Relaxed structures from a DFT study of these cases:
- an O vacancy with added N near the interface of amorphous Al2O3 on amorphous InGaZnO4
- an O vacancy near the interface of amorphous Al2O3 on amorphous InGaZnO4

They can include metastable forms and reference structures, such as a clean host or a free molecule. Learned potentials proposed many of the starting structures, and made any amorphous part.

A periodic cell (Al52Ga20In20NO157Zn20, charge +1), relaxed in r2SCAN:
270
Lattice="11 0 0 0 11 0 0 0 25.6374" pbc="T T T"
N 5.442 6.938 0.103
O 0.249 9.925 0.246
Ga 8.32 3.7 0.307
O 7.543 9.427 0.336
In 2.521 3.884 0.511
Zn 6.907 0.241 0.671
Zn 3.583 0.491 0.684
O 8.946 5.311 1.031
Ga 5.581 5.171 1.091
In 10.923 6.109 1.128
In 3.462 7.44 1.104
O 1.333 7.708 1.11
In 9.421 9.071 1.126
O 5.841 3.21 1.185
O 3.738 5.299 1.449
O 3.087 2.157 1.626
O 9.06 2.632 1.625
O 3.332 9.746 1.566
Zn 10.958 2.859 1.683
O 0.399 0.949 1.759
Zn 1.467 9.667 1.838
O 5.688 0.276 2.221
O 0.883 4.454 2.169
O 9.672 7.475 2.538
Ga 5.776 2.063 2.573
O 8.827 10.544 2.564
O 6.385 5.599 2.788
Zn 8.439 5.752 2.909
O 4.415 7.687 3.014
Ga 10.406 0.281 3.157
Ga 2.862 1.993 3.429
In 4.34 9.875 3.43
Zn 8.838 2.809 3.547
O 0.429 9.688 3.497
O 1.164 6.709 3.665
O 7.149 1.976 3.801
O 4.606 2.667 3.888
Ga 1.371 4.857 3.944
Zn 5.023 4.688 3.975
Ga 10.801 7.912 3.955
O 2.934 0.317 4.114
O 9.304 4.522 4.217
O 1.64 2.979 4.322
Zn 2.99 7.088 4.267
In 6.101 7.348 4.321
In 7.519 10.909 4.308
O 6.107 9.418 4.408
O 10.084 1.441 4.535
O 3.234 5.159 4.559
O 7.969 6.906 5.039
Zn 1.665 10.12 5.014
O 3.07 8.808 5.095
Ga 5.727 2.39 5.511
O 6.212 4.194 5.489
Zn 0.116 2.875 5.628
O 10.715 8.064 5.745
O 8.86 10.094 5.693
O 0.833 4.859 5.843
O 6.665 0.922 6.038
In 8.297 4.983 5.957
O 5.079 6.793 6.097
In 2.78 4.01 6.348
O 4.132 2.296 6.554
Zn 0.33 6.483 6.724
In 8.756 8.216 6.68
O 0.935 10.697 6.722
In 9.873 0.496 6.811
In 3.942 8.278 6.944
Zn 2.751 0.88 7.072
O 1.485 2.497 7.147
O 9.717 2.613 7.065
O 4.197 10.368 7.331
Zn 5.649 5.369 7.365
O 9.449 6.232 7.379
O 1.826 7.609 7.574
O 7.419 4.433 7.783
O 7.023 8.781 7.792
Ga 0.87 9.206 7.848
In 6.404 10.816 7.756
O 3.984 4.49 7.995
O 8.43 0.398 8.39
In 8.048 2.563 8.526
Ga 4.369 2.699 8.518
O 10.156 8.896 8.454
O 6.035 1.888 8.637
In 0.235 3.069 8.759
Zn 8.525 5.53 9.012
O 3.307 1.154 9.079
O 4.212 8.294 9.066
Ga 3.872 10.187 9.234
O 10.913 1.053 9.321
O 5.926 6.083 9.263
O 1.955 9.721 9.325
O 9.446 3.846 9.636
Zn 2.255 7.559 9.563
In 6.316 8.128 9.65
O 5.661 10.404 9.888
Zn 1.609 0.52 9.987
O 1.659 3.912 9.994
Ga 9.985 7.935 10.058
O 8.313 7.086 10.203
Ga 4.685 5.266 10.321
In 9.359 0.204 10.4
O 4.507 3.398 10.366
O 0.474 6.936 10.369
Zn 5.995 1.376 10.553
O 7.927 1.731 10.65
O 3.184 6.369 10.76
Ga 2.843 3.007 11.167
O 9.743 9.364 11.259
O 2.122 1.389 11.598
In 1.191 5.339 11.594
In 9.148 3.047 11.688
O 3.408 9.339 11.774
O 5.412 5.903 12.006
Zn 7.493 6.361 11.954
Ga 4.22 7.488 11.952
O 5.915 8.442 11.965
O 5.17 1.222 12.257
O 10.973 3.652 12.278
Zn 5.05 10.311 12.283
O 10.067 1.007 12.443
O 8.111 4.652 12.447
O 2.797 4.192 12.552
Ga 0.867 1.256 12.907
Ga 9.801 8.937 13.063
O 8.307 7.774 13.232
Ga 2.29 9.123 13.253
Zn 4.34 4.861 13.406
O 0.543 8.285 13.383
O 3.24 7.364 13.481
O 0.553 5.621 13.622
Ga 5.943 2.021 13.674
O 7.808 2.202 13.739
Ga 6.689 8.455 13.776
O 1.495 10.758 13.805
O 5.869 3.826 14.013
O 6.266 10.211 14.047
Al 0.045 3.999 14.075
Al 7.726 4.091 14.071
O 0.768 2.37 14.333
O 9.509 9.996 14.538
Al 0.64 7 14.618
In 9.325 1.112 14.75
O 9.405 3.825 14.852
O 7.443 5.602 15.057
O 3.081 9.256 15.067
O 5.718 7.627 15.221
O 4.108 5.706 15.313
Al 3.621 7.528 15.293
O 5.333 1.464 15.371
Al 1.897 10.468 15.542
O 10.201 7.277 15.585
O 1.96 6.786 15.724
Al 6.196 10.943 15.654
O 3.045 3.388 15.764
Al 5.8 5.724 15.824
Al 1.372 2.507 16.049
O 0.666 4.257 15.986
Al 2.441 5.05 16.038
Al 8.647 6.519 16.025
Al 9.813 9.02 16.018
O 7.841 0.334 16.205
O 2.217 0.99 16.275
O 8.172 8.277 16.324
O 0.455 9.702 16.332
Al 4.585 2.781 16.372
O 10.499 1.887 16.509
Al 9.786 3.59 16.668
O 5.715 4.132 16.772
O 5.529 9.776 16.788
Al 6.503 8.24 16.917
O 8.054 2.853 17.239
O 8.932 5.184 17.195
O 3.945 7.684 17.271
O 6.634 6.412 17.374
Al 7.257 4.374 17.611
O 2.73 10.192 17.726
Al 7.898 1.187 17.753
O 2.502 5.213 17.816
Al 4.18 9.329 17.828
O 4.271 1.959 17.895
O 1.532 2.594 18.03
Al 0.983 9.606 18.038
Al 2.622 1.064 18.109
Al 2.713 6.883 18.299
O 10.327 3.547 18.487
O 1.362 7.969 18.535
O 10.181 9.12 18.529
O 6.475 0.587 18.631
Al 10.876 1.808 18.618
Al 1.177 4.308 18.661
O 6.736 8.529 18.701
O 0.854 0.213 18.823
O 9.307 0.852 18.759
O 0.147 5.76 18.946
Al 7.208 6.821 19.136
Al 9.463 5.072 19.197
O 7.455 4.776 19.331
O 8.947 6.859 19.31
Al 10.695 7.47 19.261
Al 5.097 1.571 19.436
O 4.549 9.382 19.63
Al 9.49 10.33 19.63
Al 6.382 10.014 19.755
O 3.312 0.941 19.874
O 3.453 6.757 19.913
O 1.952 4.233 20.347
O 0.462 1.935 20.429
O 5.954 6.434 20.357
O 5.921 2.878 20.452
O 7.993 10.201 20.475
Al 0.99 0.208 20.7
Al 4.838 7.804 20.704
Al 6.168 4.681 20.783
O 5.561 0.409 20.857
O 9.741 4.727 20.931
O 2.114 9.748 20.89
Al 3.768 10.549 20.909
O 0.074 7.517 21
Al 2.951 5.524 21.072
O 10.454 10.385 21.065
Al 1.317 3.002 21.472
O 6.186 8.824 21.454
Al 6.588 1.714 21.777
O 4.399 4.728 21.793
Al 0.025 5.798 21.78
Al 1.633 8.169 21.782
O 1.776 6.288 22.137
O 3.667 8.063 22.07
Al 7.596 9.652 22.098
O 8.241 2.388 22.222
O 7.172 4.906 22.317
Al 8.875 4.204 22.39
O 1.011 0.486 22.515
O 2.706 2.466 22.516
O 0.422 3.971 22.614
O 3.864 10.917 22.735
Al 4.137 3.393 22.943
Al 10.604 10.274 22.854
O 7.031 0.158 22.97
O 9.045 9.112 22.973
O 5.585 2.379 23.11
O 9.778 5.948 23.08
Al 2.471 0.85 23.312
O 0.726 8.866 23.27
Al 9.313 7.498 23.721
Al 4.117 8.069 23.727
Al 5.375 10.933 23.68
Al 8.676 1.699 23.832
Al 6.67 5.719 23.8
O 7.6 7.192 24.124
O 9.999 0.542 24.158
O 9.315 3.522 24.186
O 5.081 6.559 24.244
O 5.416 9.214 24.194
Al 0.1 3.918 24.315
O 4.086 3.543 24.703
O 2.772 8.131 24.775
O 2.147 0.527 24.97
Al 5.734 2.658 25.015
O 6.719 4.474 25.042
Al 0.991 8.425 25.018
Al 6.599 8.274 25.118
O 5.181 0.844 25.187
O 7.508 1.907 25.176
O 0.998 5.14 25.187
O 10.23 7.685 25.225
O 0.584 2.576 25.359
Al 0.441 0.746 25.517

A periodic cell (Al52Ga20In20NO157Zn20, charge +1), relaxed in r2SCAN:
270
Lattice="11 0 0 0 11 0 0 0 25.6374" pbc="T T T"
N 5.452 6.933 0.105
O 0.262 9.92 0.241
Ga 8.339 3.708 0.307
O 7.547 9.418 0.327
In 2.53 3.882 0.507
Zn 6.968 0.244 0.718
Zn 3.567 0.5 0.681
Ga 5.589 5.168 1.088
O 8.947 5.319 1.05
In 10.927 6.111 1.145
In 3.469 7.432 1.103
O 1.341 7.709 1.121
In 9.428 9.066 1.099
O 5.835 3.206 1.189
O 3.745 5.293 1.45
O 3.089 2.158 1.641
O 9.085 2.641 1.623
O 3.335 9.771 1.58
O 0.405 0.948 1.746
Zn 10.984 2.863 1.679
Zn 1.465 9.668 1.844
O 0.894 4.461 2.177
O 5.793 0.264 2.327
O 9.653 7.498 2.538
O 8.794 10.591 2.474
Ga 5.779 2.082 2.589
O 6.375 5.602 2.789
Zn 8.431 5.782 2.927
O 4.375 7.681 3.022
Ga 10.371 0.287 3.113
Ga 2.843 2.006 3.444
Zn 8.851 2.854 3.535
O 0.397 9.704 3.489
In 4.29 9.867 3.464
O 1.114 6.716 3.68
O 7.163 2.048 3.805
O 4.592 2.673 3.894
Zn 5 4.694 3.966
Ga 1.354 4.868 3.96
Ga 10.765 7.938 3.967
O 2.902 0.331 4.131
O 9.329 4.552 4.232
In 7.403 10.913 4.179
O 1.619 2.995 4.336
Zn 2.945 7.093 4.263
In 6.058 7.329 4.331
O 10.1 1.455 4.501
O 6.038 9.391 4.455
O 3.218 5.17 4.566
O 7.942 6.896 5.02
Zn 1.619 10.148 5.031
O 3.005 8.814 5.091
Ga 5.708 2.422 5.518
O 6.192 4.225 5.493
O 8.792 10.065 5.52
Zn 0.13 2.939 5.661
O 10.672 8.098 5.759
O 0.846 4.902 5.875
O 6.596 0.901 5.96
In 8.296 4.987 5.967
O 5.04 6.81 6.116
In 2.787 4.052 6.39
In 9.791 0.542 6.546
O 4.131 2.33 6.582
In 8.702 8.238 6.633
Zn 0.302 6.522 6.746
O 0.851 10.734 6.717
In 3.881 8.294 6.941
O 9.711 2.637 7.023
Zn 2.73 0.923 7.101
O 1.487 2.526 7.171
O 4.139 10.391 7.31
Zn 5.65 5.394 7.376
O 9.42 6.28 7.393
O 1.762 7.676 7.596
In 6.355 10.819 7.686
O 7.417 4.434 7.784
O 7.024 8.8 7.786
Ga 0.818 9.283 7.893
O 3.997 4.512 8.027
O 8.431 0.41 8.187
In 8.071 2.558 8.514
O 6.061 1.883 8.638
Ga 4.396 2.714 8.552
O 10.111 9.008 8.569
In 0.236 3.056 8.797
Zn 8.522 5.517 9.028
O 4.194 8.319 9.05
O 3.318 1.167 9.106
Ga 3.867 10.213 9.224
O 5.931 6.107 9.264
O 1.946 9.755 9.344
O 10.938 1.095 9.469
O 9.43 3.815 9.642
Zn 2.253 7.59 9.575
In 6.306 8.145 9.654
O 5.688 10.395 9.816
O 1.688 3.901 9.998
Zn 1.632 0.521 10.087
Ga 9.986 7.904 10.107
In 9.339 10.981 10.072
O 8.314 7.075 10.217
Ga 4.694 5.282 10.33
O 4.535 3.415 10.377
O 0.485 6.922 10.362
Zn 6.079 1.29 10.55
O 8.03 1.554 10.595
O 3.201 6.4 10.758
Ga 2.875 3.008 11.183
O 9.761 9.365 11.283
In 1.205 5.329 11.592
O 2.168 1.399 11.671
In 9.179 2.885 11.72
O 3.402 9.36 11.795
O 5.438 5.924 12.007
Zn 7.528 6.296 11.961
Ga 4.232 7.506 11.958
O 5.91 8.478 11.952
O 5.207 1.224 12.236
O 10.963 3.674 12.255
O 8.119 4.559 12.401
Zn 5.021 10.324 12.365
O 2.835 4.228 12.533
O 10.102 1.05 12.694
Ga 0.921 1.271 12.998
Ga 9.808 8.943 13.089
O 8.317 7.753 13.214
Ga 2.3 9.123 13.286
Zn 4.356 4.891 13.416
O 0.557 8.282 13.395
O 3.265 7.367 13.492
O 0.603 5.616 13.636
Ga 5.934 2.041 13.674
O 7.79 2.191 13.748
Ga 6.704 8.442 13.758
O 1.53 10.756 13.863
O 5.875 3.844 14.022
Al 0.07 3.998 14.048
Al 7.754 4.068 14.055
O 6.265 10.195 14.052
O 0.963 2.49 14.328
Al 0.667 6.996 14.632
O 9.501 9.946 14.583
In 9.322 1.077 14.754
O 9.444 3.81 14.836
O 7.479 5.584 15.045
O 3.126 9.252 15.086
O 5.749 7.616 15.217
O 4.133 5.708 15.33
Al 3.655 7.524 15.306
O 5.33 1.456 15.365
O 10.228 7.252 15.601
Al 1.945 10.457 15.593
O 1.988 6.793 15.741
Al 6.2 10.938 15.653
O 3.078 3.406 15.813
Al 5.833 5.698 15.815
Al 8.671 6.499 16.032
Al 1.416 2.523 16.065
O 0.678 4.27 16.067
Al 2.461 5.058 16.066
Al 9.843 8.989 16.055
O 7.841 0.325 16.209
O 2.253 0.997 16.296
O 0.489 9.678 16.349
Al 4.609 2.773 16.389
O 8.2 8.249 16.353
O 10.542 1.877 16.474
Al 9.838 3.585 16.655
O 5.751 4.113 16.773
O 5.553 9.767 16.795
Al 6.524 8.224 16.917
O 8.089 2.833 17.236
O 8.954 5.164 17.198
O 3.976 7.678 17.287
O 6.654 6.395 17.371
Al 7.29 4.349 17.611
O 2.753 10.181 17.723
Al 7.919 1.173 17.755
O 2.534 5.217 17.842
Al 4.208 9.323 17.837
O 4.303 1.948 17.911
Al 2.649 1.061 18.123
O 1.557 2.582 18.055
Al 1.006 9.591 18.053
Al 2.744 6.883 18.316
O 10.344 3.526 18.494
O 10.196 9.101 18.527
O 6.501 0.576 18.646
Al 10.902 1.797 18.628
Al 1.191 4.305 18.648
O 1.386 7.96 18.563
O 9.335 0.831 18.75
O 6.75 8.514 18.707
O 0.878 0.197 18.836
O 0.158 5.749 18.946
Al 7.223 6.804 19.132
Al 9.479 5.053 19.197
O 7.472 4.754 19.333
O 8.961 6.841 19.318
Al 10.709 7.453 19.267
Al 5.122 1.556 19.449
O 4.57 9.374 19.64
Al 9.508 10.314 19.631
Al 6.404 10 19.759
O 3.337 0.927 19.887
O 3.477 6.751 19.931
O 1.961 4.23 20.349
O 0.475 1.918 20.442
O 5.976 6.419 20.361
O 5.937 2.863 20.471
O 8.013 10.191 20.484
Al 1.007 0.194 20.708
Al 4.861 7.792 20.713
Al 6.188 4.667 20.783
O 5.584 0.393 20.872
O 9.757 4.713 20.936
O 2.135 9.74 20.902
Al 3.792 10.536 20.924
O 0.088 7.503 21.006
Al 2.968 5.511 21.078
O 10.472 10.365 21.067
Al 1.331 2.998 21.471
O 6.208 8.809 21.464
Al 6.604 1.699 21.789
O 4.415 4.712 21.802
Al 0.043 5.785 21.781
Al 1.65 8.157 21.784
O 1.794 6.28 22.145
O 3.684 8.062 22.076
Al 7.611 9.644 22.107
O 8.253 2.379 22.233
O 7.184 4.891 22.325
Al 8.888 4.196 22.393
O 1.021 0.468 22.524
O 2.718 2.455 22.515
O 0.441 3.965 22.619
O 3.885 10.914 22.753
Al 4.152 3.374 22.946
Al 10.618 10.259 22.856
O 7.053 0.15 22.99
O 9.061 9.103 22.982
O 5.591 2.344 23.131
O 9.794 5.934 23.084
Al 2.483 0.842 23.309
O 0.74 8.851 23.273
Al 9.325 7.484 23.719
Al 4.128 8.07 23.732
Al 5.395 10.938 23.708
Al 8.683 1.688 23.841
Al 6.677 5.71 23.801
O 7.611 7.181 24.123
O 10.01 0.536 24.165
O 9.327 3.518 24.194
O 5.09 6.554 24.248
O 5.425 9.211 24.2
Al 0.111 3.924 24.317
O 4.097 3.528 24.707
O 2.785 8.129 24.786
O 2.153 0.527 24.968
Al 5.745 2.644 25.031
Al 1.003 8.418 25.02
O 6.729 4.47 25.051
Al 6.607 8.265 25.114
O 5.204 0.828 25.236
O 7.523 1.904 25.192
O 1.002 5.144 25.198
O 10.244 7.673 25.225
O 0.603 2.579 25.356
Al 0.445 0.745 25.506

A periodic cell (Al52Ga20In20NO157Zn20, charge +1), relaxed in r2SCAN:
270
Lattice="11 0 0 0 11 0 0 0 25.6374" pbc="T T T"
N 5.449 6.939 0.115
Ga 8.323 3.7 0.312
O 7.548 9.43 0.349
O 0.253 9.926 0.258
In 2.527 3.885 0.521
Zn 6.899 0.242 0.668
Zn 3.602 0.488 0.7
O 8.95 5.313 1.034
Ga 5.584 5.173 1.104
In 10.928 6.109 1.137
In 3.468 7.443 1.117
O 1.337 7.706 1.122
In 9.425 9.072 1.143
O 5.849 3.214 1.193
O 3.741 5.302 1.464
O 3.092 2.16 1.633
O 9.062 2.635 1.631
O 3.336 9.737 1.575
Zn 10.96 2.859 1.692
O 0.408 0.949 1.768
Zn 1.472 9.666 1.848
O 5.647 0.287 2.19
O 0.883 4.454 2.183
Ga 5.777 2.061 2.579
O 9.68 7.472 2.552
O 8.841 10.533 2.595
O 6.391 5.603 2.801
Zn 8.444 5.747 2.909
O 4.429 7.691 3.029
Ga 10.42 0.283 3.168
Ga 2.872 1.991 3.435
In 4.36 9.88 3.433
O 0.441 9.687 3.511
Zn 8.834 2.805 3.552
O 1.177 6.709 3.681
O 7.148 1.955 3.807
O 4.614 2.669 3.897
Zn 5.031 4.691 3.991
Ga 1.377 4.855 3.955
Ga 10.812 7.91 3.968
O 2.948 0.315 4.12
O 9.293 4.522 4.223
O 1.654 2.975 4.337
Zn 3.003 7.09 4.282
In 6.116 7.359 4.33
O 6.139 9.432 4.4
In 7.568 10.915 4.362
O 10.081 1.452 4.53
O 3.239 5.159 4.572
Zn 1.683 10.116 5.019
O 7.979 6.918 5.062
O 3.092 8.808 5.112
Ga 5.732 2.382 5.519
O 6.218 4.186 5.501
Zn 0.112 2.849 5.63
O 0.826 4.843 5.847
O 10.729 8.058 5.759
O 8.897 10.11 5.755
In 8.298 4.988 5.966
O 6.679 0.927 6.066
O 5.097 6.79 6.106
In 2.777 3.992 6.347
O 4.135 2.282 6.56
Zn 0.337 6.469 6.729
In 8.768 8.214 6.701
O 0.968 10.681 6.738
In 9.913 0.476 6.92
In 3.96 8.27 6.961
Zn 2.759 0.866 7.082
O 9.719 2.595 7.088
O 1.483 2.483 7.154
Zn 5.65 5.359 7.375
O 9.458 6.228 7.393
O 4.212 10.359 7.355
O 1.843 7.586 7.584
O 7.425 4.434 7.794
O 7.026 8.779 7.809
Ga 0.891 9.18 7.849
In 6.402 10.814 7.78
O 3.981 4.481 7.994
O 8.413 0.389 8.438
In 8.043 2.562 8.538
Ga 4.365 2.694 8.522
O 10.172 8.896 8.461
O 6.031 1.887 8.651
In 0.235 3.069 8.762
Zn 8.532 5.528 9.023
O 3.304 1.149 9.087
O 4.22 8.284 9.085
O 10.9 1.029 9.287
O 5.928 6.073 9.276
O 1.961 9.708 9.335
Ga 3.873 10.177 9.258
O 9.45 3.844 9.648
Zn 2.263 7.545 9.574
In 6.322 8.118 9.663
O 5.656 10.405 9.921
Zn 1.599 0.514 9.975
O 1.656 3.907 10.002
Ga 9.992 7.938 10.068
O 8.32 7.086 10.213
Ga 4.691 5.258 10.34
In 9.352 0.214 10.431
O 4.505 3.392 10.373
O 0.478 6.934 10.379
Zn 5.988 1.393 10.569
O 7.92 1.748 10.671
O 3.187 6.36 10.776
Ga 2.841 3 11.172
O 9.747 9.365 11.27
O 2.106 1.383 11.589
In 1.196 5.336 11.605
In 9.149 3.058 11.699
O 3.417 9.335 11.78
O 5.415 5.897 12.021
Zn 7.498 6.368 11.969
Ga 4.225 7.483 11.965
O 5.924 8.432 11.978
O 5.167 1.223 12.272
O 10.976 3.653 12.291
Zn 5.067 10.308 12.271
O 10.071 1.008 12.437
O 8.114 4.659 12.464
O 2.798 4.179 12.562
Ga 0.869 1.253 12.913
Ga 9.808 8.938 13.074
O 8.314 7.777 13.247
Ga 2.299 9.124 13.261
Zn 4.34 4.852 13.419
O 0.55 8.287 13.392
O 3.243 7.364 13.492
O 0.558 5.621 13.632
Ga 5.949 2.017 13.687
O 7.815 2.203 13.751
Ga 6.695 8.457 13.791
O 1.503 10.759 13.812
O 5.873 3.823 14.024
Al 0.048 4 14.088
Al 7.728 4.093 14.085
O 6.276 10.214 14.056
O 0.757 2.361 14.344
O 9.517 10.002 14.547
Al 0.646 7.002 14.627
In 9.33 1.117 14.768
O 9.408 3.827 14.865
O 7.445 5.604 15.068
O 3.086 9.257 15.076
O 5.721 7.628 15.232
O 4.112 5.706 15.322
Al 3.625 7.529 15.304
O 5.34 1.464 15.384
Al 1.902 10.469 15.55
O 10.206 7.28 15.593
O 1.964 6.787 15.735
Al 6.202 10.943 15.665
O 3.049 3.388 15.77
Al 5.803 5.728 15.836
O 0.672 4.257 15.99
Al 2.446 5.05 16.047
Al 8.653 6.521 16.034
Al 9.818 9.023 16.027
Al 1.375 2.508 16.059
O 7.847 0.335 16.218
O 2.22 0.991 16.284
O 8.176 8.28 16.332
O 0.46 9.704 16.34
Al 4.589 2.782 16.382
O 10.502 1.889 16.524
Al 9.788 3.593 16.681
O 5.718 4.134 16.783
O 5.534 9.776 16.797
Al 6.509 8.241 16.929
O 8.936 5.188 17.204
O 8.057 2.856 17.25
O 3.949 7.685 17.28
O 6.638 6.414 17.385
Al 7.26 4.378 17.623
O 2.735 10.194 17.735
Al 7.902 1.19 17.766
O 2.506 5.214 17.825
Al 4.184 9.33 17.837
O 4.274 1.962 17.904
O 1.537 2.596 18.039
Al 0.987 9.608 18.047
Al 2.625 1.066 18.119
Al 2.717 6.885 18.308
O 10.332 3.55 18.498
O 1.366 7.971 18.543
O 10.186 9.123 18.539
O 6.478 0.589 18.64
Al 10.88 1.811 18.629
Al 1.182 4.31 18.673
O 6.742 8.532 18.712
O 0.859 0.215 18.833
O 9.311 0.856 18.771
O 0.153 5.763 18.956
Al 7.213 6.824 19.148
Al 9.468 5.076 19.208
O 7.461 4.78 19.342
O 8.953 6.862 19.321
Al 10.701 7.473 19.271
Al 5.1 1.574 19.445
O 4.554 9.384 19.639
Al 9.495 10.332 19.641
Al 6.386 10.017 19.765
O 3.316 0.943 19.883
O 3.457 6.76 19.922
O 0.468 1.938 20.439
O 1.959 4.234 20.357
O 5.959 6.437 20.367
O 5.926 2.882 20.458
O 7.998 10.202 20.484
Al 0.996 0.21 20.71
Al 4.842 7.806 20.715
Al 6.172 4.684 20.793
O 5.565 0.413 20.865
O 9.747 4.729 20.942
O 2.118 9.749 20.898
Al 3.772 10.551 20.917
O 0.079 7.52 21.01
Al 2.956 5.528 21.081
O 10.459 10.388 21.076
Al 1.324 3.004 21.483
O 6.19 8.828 21.463
Al 6.593 1.719 21.784
O 4.404 4.732 21.801
Al 0.03 5.801 21.791
Al 1.637 8.171 21.793
O 1.781 6.291 22.147
O 3.671 8.064 22.081
Al 7.602 9.654 22.107
O 8.247 2.389 22.229
O 7.178 4.91 22.325
Al 8.88 4.206 22.399
O 1.019 0.487 22.525
O 2.712 2.467 22.527
O 0.429 3.974 22.624
O 3.868 10.917 22.741
Al 10.61 10.276 22.865
O 7.035 0.161 22.977
Al 4.141 3.398 22.952
O 9.05 9.114 22.982
O 5.592 2.391 23.115
O 9.784 5.951 23.091
Al 2.479 0.852 23.324
O 0.73 8.867 23.281
Al 9.318 7.501 23.732
Al 4.121 8.069 23.738
Al 5.38 10.93 23.682
Al 8.682 1.699 23.84
Al 6.676 5.722 23.809
O 7.604 7.195 24.132
O 10.005 0.543 24.167
O 9.321 3.522 24.194
O 5.42 9.214 24.205
Al 0.106 3.918 24.324
O 5.087 6.559 24.256
O 4.092 3.55 24.712
O 2.775 8.129 24.786
O 2.158 0.526 24.983
Al 5.74 2.664 25.019
O 6.726 4.474 25.047
Al 0.995 8.426 25.03
Al 6.604 8.275 25.129
O 5.183 0.851 25.18
O 7.512 1.907 25.182
O 1.003 5.139 25.199
O 10.233 7.687 25.237
O 0.59 2.575 25.368
Al 0.451 0.746 25.527
